Relaxed structures from a DFT study of an interstitial O2 molecule in amorphous InGaZnO4

They can include metastable forms and reference structures, such as a clean host or a free molecule. Learned potentials proposed many of the starting structures, and made any amorphous part.

A periodic cell (24 Ga, 24 In, 98 O and 24 Zn atoms, charge -2), relaxed in r2SCAN:
170
Lattice="12.9342 0 0 0 12.9342 0 0 0 12.9342" pbc="T T T"
O 3.783 1.87 0.012
In 7.362 8.74 0.005
O 12.101 3.237 0.149
O 0.465 11.243 0.075
In 10.234 11.755 0.181
O 11.463 8.635 0.274
Zn 5.461 0.921 0.556
In 10.285 4.08 0.605
O 1.851 4.353 0.567
O 5.373 11.931 0.788
O 8.943 2.487 0.881
Zn 3.841 3.7 0.867
O 8.302 5.058 0.862
O 10.806 6.115 0.931
O 2.685 9.587 0.983
O 0.91 7.01 1.068
Zn 7.184 3.49 1.208
Zn 7.309 11.415 1.338
O 10.993 0.313 1.39
Zn 2.204 1.269 1.51
Zn 12.168 1.871 1.506
Ga 1.527 10.921 1.589
O 8.916 8.08 1.729
In 4.698 9.894 1.665
O 2.69 12.353 1.819
Ga 10.559 8.921 1.875
O 6.745 9.656 1.878
In 2.573 7.671 2.041
O 7.824 0.096 2.051
Ga 8.819 6.282 2.121
Zn 12.314 6.497 2.106
O 5.576 4.003 2.25
O 4.62 7.803 2.164
O 10.273 10.705 2.156
O 3.04 2.765 2.529
In 9.432 1.346 2.65
O 10.815 2.969 2.667
O 0.467 1.037 2.764
O 5.18 0.742 2.891
In 5.249 5.995 2.9
O 0.284 10.865 2.922
Zn 11.972 12.313 2.866
In 1.712 4.196 3.172
O 12.827 5.045 3.236
O 3.016 5.85 3.245
O 7.251 6.529 3.213
O 11.583 8.034 3.18
Zn 7.434 8.599 3.33
Ga 3.76 12.514 3.296
Zn 4.818 2.611 3.41
O 9.725 5.667 3.625
O 2.141 8.958 3.614
Ga 6.838 0.133 3.692
O 4.261 10.774 3.659
O 10.442 0.028 4.086
O 7.797 1.65 4.157
In 11.251 4.203 4.285
In 0.201 9.202 4.31
In 9.635 11.001 4.321
O 7.452 11.379 4.287
Ga 1.008 1.2 4.49
O 9.004 9.011 4.505
O 2.782 0.487 4.619
Zn 7.801 5.514 4.849
O 1.082 2.99 4.895
In 10.344 7.378 4.89
O 6.218 8.898 4.945
Ga 3.221 9.676 4.993
O 5.527 5.878 5.129
Zn 2.328 6.607 5.083
O 11.511 10.09 5.182
O 0.565 7.313 5.304
O 5.085 2.846 5.351
Ga 6.111 10.848 5.536
O 5.816 12.88 5.499
O 12.869 0.255 5.651
O 3.543 7.97 5.7
O 10.964 2.769 5.827
O 11.071 5.586 5.943
Ga 5.286 7.604 5.881
O 8.028 3.989 5.987
O 2.853 4.922 5.986
O 8.504 6.864 6.039
O 1.585 10.102 6.031
In 10.789 0.648 6.149
In 7.098 2.057 6.067
Ga 4.628 4.548 6.056
In 4.111 0.941 6.224
Zn 7.88 8.636 6.182
O 4.379 10.527 6.276
O 9.921 11.596 6.461
Zn 0.944 11.893 6.527
Ga 9.598 3.479 6.849
In 1.474 3.546 6.873
In 12.598 6.582 7.004
O 10.878 8.067 6.97
Ga 11.066 9.977 6.986
O 8.913 1.696 7.136
O 7.179 10.211 7.076
O 2.718 12.615 7.35
O 3.26 2.463 7.557
Zn 9.559 6.352 7.59
O 5.918 7.647 7.602
O 5.792 1.491 7.804
O 5.389 4.562 7.779
Ga 1.179 9.452 7.814
Zn 8.577 11.337 7.792
O 12.643 10.735 7.866
Ga 3.628 11.086 7.903
O 0.635 1.959 8.025
O 0.512 4.956 8.002
O 9.834 4.533 8.344
O 0.59 7.853 8.352
O 10.95 0.523 8.488
Ga 4.829 2.951 8.459
Zn 2.158 1.034 8.676
O 10.083 10.212 8.724
In 6.02 9.376 8.828
O 2.516 10.042 8.845
In 6.528 6.087 8.887
O 8.366 7.135 8.886
O 5.135 11.269 8.889
Zn 9.09 1.199 9.046
O 7.93 12.581 9.063
Zn 5.973 0.069 9.167
Ga 12.289 1.595 9.27
In 11.512 11.613 9.537
Zn 0.474 4.422 9.839
O 4.376 8.32 9.916
O 11.827 3.186 10.039
In 9.396 8.56 9.96
Ga 10.09 3.938 10.105
O 0.008 0.073 10.195
O 4.759 2.768 10.226
Zn 0.194 7.526 10.197
O 7.561 9.675 10.194
O 5.141 7.103 10.31
O 2.865 0.644 10.357
O 8.94 2.534 10.377
O 6.999 4.971 10.531
O 11.221 7.651 10.558
O 1.765 3.24 10.863
In 7.883 11.613 10.959
O 0.599 5.869 11.134
O 6.019 12.591 11.127
Ga 3.306 2.205 11.189
O 0.949 8.989 11.244
Zn 6.006 3.628 11.441
O 11.187 10.761 11.425
O 9.999 5.082 11.543
In 3.033 9.133 11.582
O 3.101 11.228 11.631
In 1.482 12.586 11.643
O 9.307 0.021 11.659
Zn 7.985 5.866 11.926
O 8.909 7.67 11.875
Ga 4.881 11.431 11.973
Zn 8.461 1.7 12.102
Ga 4.874 6.48 12.109
Ga 10.661 7.008 12.213
Ga 12.553 9.753 12.221
Ga 0.842 3.115 12.45
O 4.645 4.702 12.391
O 3.153 7.126 12.432
O 5.187 9.604 12.373
Ga 1.622 6.011 12.623
O 6.604 2.268 12.688
O 8.351 10.636 12.782
O 1.048 1.313 12.895
O 6.445 6.901 12.893

A periodic cell (24 Ga, 24 In, 98 O and 24 Zn atoms, charge -2), relaxed in HSE06:
170
Lattice="12.9342 0 0 0 12.9342 0 0 0 12.9342" pbc="T T T"
O 12.055 3.196 0.142
In 7.489 8.743 0.1
O 0.473 11.263 0.076
Zn 5.458 0.935 0.152
In 10.205 11.765 0.204
O 11.485 8.641 0.269
O 1.866 4.353 0.395
In 10.268 4.09 0.589
O 5.346 12.017 0.747
O 8.306 5.089 0.847
O 8.927 2.504 0.906
Zn 3.763 3.744 0.863
O 10.859 6.095 0.916
O 0.914 6.978 1.043
O 2.666 9.597 1.009
Zn 7.169 3.512 1.184
Zn 7.216 11.473 1.303
O 10.977 0.303 1.405
Zn 12.142 1.878 1.548
Zn 2.168 1.318 1.558
In 4.691 9.841 1.639
Ga 1.536 10.956 1.578
O 8.948 8.076 1.741
O 2.681 12.396 1.807
Ga 10.612 8.894 1.886
O 6.734 9.682 1.896
In 2.571 7.652 1.988
O 7.878 0.041 2.13
Ga 8.804 6.278 2.139
Zn 12.369 6.403 2.129
O 4.625 7.746 2.051
O 10.326 10.678 2.166
O 5.624 3.994 2.303
O 3.028 2.815 2.553
In 9.428 1.346 2.673
O 10.8 2.964 2.685
O 0.444 1.004 2.78
In 5.252 5.981 2.892
O 0.328 10.843 2.935
Zn 11.957 12.265 2.854
O 5.189 0.666 3.078
O 3.051 5.877 3.216
O 7.243 6.543 3.218
O 11.607 7.983 3.182
O 12.914 4.965 3.281
Ga 3.742 12.478 3.289
Zn 4.855 2.562 3.372
Zn 7.42 8.621 3.362
In 1.843 4.2 3.541
O 9.722 5.656 3.621
O 4.168 10.713 3.594
Ga 6.873 0.11 3.744
O 2.151 8.792 3.666
O 10.435 0.001 4.099
O 7.819 1.627 4.202
In 11.274 4.189 4.283
In 0.209 9.178 4.299
In 9.645 10.983 4.336
O 7.454 11.366 4.361
Ga 0.98 1.114 4.505
O 9.018 8.999 4.508
O 2.761 0.438 4.63
Zn 7.804 5.496 4.855
In 10.349 7.358 4.891
O 1.029 2.878 4.979
Zn 2.342 6.719 5.022
O 6.225 8.894 4.981
Ga 3.233 9.66 4.979
O 5.498 5.883 5.121
O 11.517 10.047 5.179
O 5.076 2.824 5.35
O 0.554 7.315 5.323
Ga 6.159 10.865 5.637
O 12.839 0.196 5.669
O 5.887 12.896 5.668
O 10.939 2.759 5.816
O 2.79 4.822 5.751
O 3.562 7.987 5.776
O 11.097 5.58 5.908
Ga 5.3 7.594 5.902
O 7.998 3.966 6.004
Ga 4.592 4.53 6.003
O 8.51 6.847 6.036
O 1.601 10.095 6.002
In 10.777 0.636 6.147
In 7.088 2.026 6.098
In 4.112 0.936 6.198
Zn 7.896 8.623 6.185
O 4.392 10.559 6.238
O 9.942 11.569 6.473
Zn 0.955 11.873 6.553
Ga 9.579 3.469 6.84
In 1.464 3.496 6.901
In 12.595 6.563 6.989
O 10.865 8.046 6.973
Ga 11.087 9.955 6.986
O 8.922 1.683 7.138
O 7.215 10.189 7.122
O 2.742 12.605 7.349
O 3.256 2.454 7.526
Zn 9.532 6.372 7.614
O 5.924 7.66 7.621
O 5.288 4.62 7.744
Ga 1.203 9.423 7.773
Zn 8.62 11.314 7.837
O 5.807 1.562 7.878
O 12.663 10.706 7.865
Ga 3.649 11.071 7.878
O 0.635 1.919 8.034
O 0.558 4.959 7.965
O 9.833 4.546 8.319
O 0.584 7.844 8.319
Ga 4.795 2.997 8.45
O 10.96 0.498 8.508
Zn 2.169 1.004 8.674
O 10.124 10.195 8.74
O 2.535 10.018 8.795
In 6.483 6.104 8.894
O 8.333 7.168 8.902
In 6.055 9.372 8.858
O 5.15 11.25 8.874
Zn 9.101 1.185 9.041
Zn 5.981 0.056 9.131
O 7.932 12.571 9.083
Ga 12.291 1.587 9.28
In 11.544 11.596 9.536
Zn 0.45 4.445 9.81
O 11.811 3.196 9.989
O 4.429 8.338 9.95
In 9.402 8.563 9.97
Ga 10.086 3.951 10.08
O 0.016 0.065 10.2
O 4.614 2.984 10.215
Zn 0.184 7.571 10.169
O 7.596 9.718 10.192
O 5.057 7.076 10.298
O 2.881 0.661 10.366
O 8.973 2.533 10.355
O 7.018 4.985 10.489
O 11.219 7.656 10.551
O 1.639 3.174 10.795
In 7.855 11.637 10.982
O 0.605 5.907 11.073
O 5.971 12.611 11.135
Ga 3.226 2.264 11.154
O 0.931 9.031 11.226
Zn 5.937 3.729 11.424
O 11.187 10.803 11.445
O 9.997 5.082 11.527
In 3.004 9.149 11.562
O 3.062 11.235 11.603
O 9.258 0.025 11.707
In 1.479 12.619 11.654
Zn 8.005 5.897 11.887
O 8.962 7.694 11.887
Ga 4.832 11.419 11.972
Zn 8.499 1.756 12.089
Ga 4.883 6.573 12.152
Ga 10.7 7.013 12.218
Ga 12.549 9.786 12.227
Ga 0.789 3.112 12.427
O 3.133 7.167 12.401
O 5.119 9.626 12.394
O 4.735 4.812 12.542
O 6.639 2.347 12.589
Ga 1.615 6.023 12.565
O 6.503 6.993 12.81
O 8.326 10.665 12.805
O 1.071 1.331 12.903
O 3.783 1.947 12.884

A periodic cell (24 Ga, 24 In, 96 O and 24 Zn atoms), relaxed in r2SCAN:
168
Lattice="12.9342 0 0 0 12.9342 0 0 0 12.9342" pbc="T T T"
Zn 5.496 0.832 0.109
O 1.132 1.428 0.076
O 0.464 11.278 0.079
O 2.27 4.444 0.25
In 7.71 8.708 0.188
O 12.286 3.41 0.287
O 11.498 8.614 0.296
In 10.223 11.804 0.252
In 10.349 4.092 0.618
O 5.33 11.827 0.629
O 8.282 5.128 0.821
O 8.965 2.549 0.909
Zn 3.841 3.61 1.013
O 10.868 6.107 0.961
O 1.04 6.986 0.955
O 2.622 9.62 1.031
Zn 7.183 3.527 1.075
Zn 7.231 11.454 1.319
O 11.013 0.38 1.402
Zn 12.219 1.937 1.558
Ga 1.479 10.989 1.631
Zn 2.112 1.29 1.725
In 4.671 9.922 1.678
O 9.017 8.086 1.806
O 6.73 9.652 1.84
Ga 10.692 8.919 1.937
O 2.687 12.38 1.853
O 7.859 0.105 2.013
O 4.596 7.817 2.001
O 5.496 4.03 2.062
Ga 8.876 6.259 2.139
Zn 12.462 6.413 2.065
In 2.551 7.67 2.124
O 10.347 10.702 2.188
In 9.448 1.383 2.689
O 3.01 2.771 2.664
O 10.847 2.995 2.668
In 5.273 6.047 2.829
O 0.425 0.996 2.859
Zn 11.94 12.314 2.895
O 5.188 0.682 2.964
O 0.274 10.867 2.973
O 0.05 4.995 3.246
O 7.27 6.543 3.177
O 11.698 7.974 3.187
O 3.097 5.904 3.263
Ga 3.748 12.511 3.348
Zn 4.892 2.567 3.38
Zn 7.471 8.643 3.351
O 9.752 5.637 3.632
Ga 6.873 0.135 3.666
In 1.889 4.221 3.667
O 2.187 8.954 3.684
O 4.258 10.77 3.668
O 10.431 0.033 4.108
O 7.787 1.68 4.121
In 11.353 4.198 4.288
O 7.471 11.394 4.278
In 0.243 9.206 4.368
In 9.661 10.992 4.372
O 9.037 9.004 4.521
Ga 0.968 1.116 4.59
O 2.763 0.441 4.7
Zn 7.852 5.492 4.823
In 10.399 7.368 4.899
O 6.229 8.942 4.885
O 0.96 2.894 5.039
O 5.51 5.863 5.038
Zn 2.372 6.698 5.135
Ga 3.267 9.712 5.057
O 11.521 10.027 5.227
O 5.088 2.828 5.326
O 0.598 7.313 5.339
Ga 6.182 10.868 5.573
O 5.906 12.925 5.603
O 12.85 0.17 5.744
O 10.943 2.765 5.821
O 2.798 4.807 5.773
Ga 5.333 7.595 5.774
O 3.592 8.004 5.78
O 11.144 5.567 5.914
O 7.986 3.97 5.982
Ga 4.627 4.538 5.982
O 8.58 6.826 6.006
In 7.094 2.014 6.065
O 1.642 10.104 6.09
In 10.786 0.653 6.183
Zn 7.88 8.573 6.209
In 4.128 0.903 6.278
O 4.445 10.587 6.311
O 9.974 11.6 6.485
Zn 0.994 11.881 6.647
Ga 9.575 3.496 6.822
In 1.445 3.494 6.967
In 12.616 6.562 7.023
O 10.912 8.029 7.021
Ga 11.124 9.947 7.036
O 7.253 10.221 7.079
O 8.909 1.704 7.151
O 6.128 7.661 7.395
O 2.791 12.558 7.474
O 3.246 2.459 7.571
Zn 9.563 6.405 7.628
O 5.297 4.637 7.727
Zn 8.644 11.341 7.824
O 5.773 1.533 7.887
Ga 1.252 9.418 7.865
O 12.714 10.705 7.936
O 0.525 4.941 8.044
Ga 3.717 11.009 7.992
O 0.629 1.895 8.085
O 9.797 4.557 8.328
O 0.66 7.807 8.348
Ga 4.792 3.023 8.452
O 10.924 0.521 8.568
Zn 2.173 1.009 8.741
O 10.151 10.216 8.735
In 6.501 6.171 8.848
In 6.227 9.281 8.825
O 8.363 7.259 8.868
O 2.65 9.877 8.894
Zn 5.983 0.011 9.115
Zn 9.073 1.213 9.052
O 5.197 11.135 9.061
O 7.928 12.585 9.072
Ga 12.27 1.594 9.323
In 11.552 11.614 9.576
Zn 0.396 4.413 9.879
O 5.389 7.652 9.91
In 9.471 8.583 9.99
O 11.729 3.171 10.065
Ga 10.012 3.962 10.082
O 4.809 3.081 10.249
Zn 0.184 7.5 10.161
O 7.69 9.741 10.243
O 0.019 0.098 10.263
O 2.981 0.726 10.401
O 8.719 2.606 10.359
O 7.054 5.031 10.452
O 11.236 7.575 10.542
O 1.721 3.185 10.793
Zn 6.685 3.251 10.882
In 7.923 11.654 10.981
Ga 3.38 2.34 11.145
O 0.613 5.878 11.134
O 0.741 9.107 11.131
O 6.007 12.65 11.144
O 11.083 10.79 11.455
O 9.375 0.051 11.641
O 10.016 5.042 11.565
O 3.013 11.345 11.621
Ga 5.072 7.644 11.694
In 1.493 12.756 11.715
In 2.649 9.327 11.784
Ga 4.822 11.376 11.769
Zn 7.953 5.912 11.895
O 9.012 7.634 11.899
O 3.245 7.267 12.016
O 4.887 9.508 12.116
Zn 8.592 1.661 12.192
Ga 10.743 6.941 12.213
Ga 12.445 9.83 12.247
O 6.702 2.28 12.543
Ga 0.975 3.219 12.48
Ga 1.829 6.101 12.461
O 6.442 7.083 12.715
O 8.373 10.7 12.831
O 3.917 1.993 12.876
